Relaxed surfaces of MgAl2S4 (R-3m)

Miller indices refer to the conventional cell with roughly a = 3.7 Å, c = 36.0 Å. A slab's termination, or an adsorbate's site, needn't be the most stable one. Unless it was free, the lattice is the bulk crystal's, which may come from another functional.

A (0001) slab (4 Al, 2 Mg and 8 S atoms), relaxed in r2SCAN+rVV10 with the first 8 atoms held:
14
Lattice="3.6986 0 0 -1.8493 3.2031 0 0 0 35.556" pbc="T T F"
Mg 0 0 11.674
S 0 2.135 13.05
Al 0 2.135 15.219
S 0 0 16.187
S 0 2.135 19.369
Al 0 0 20.337
S 0 0 22.506
Mg 0 2.135 23.882
S 0 0 7.195
Al 1.849 1.068 8.143
S 1.849 1.068 10.299
S 1.849 1.068 25.257
Al 1.849 1.068 27.413
S 0 2.135 28.361
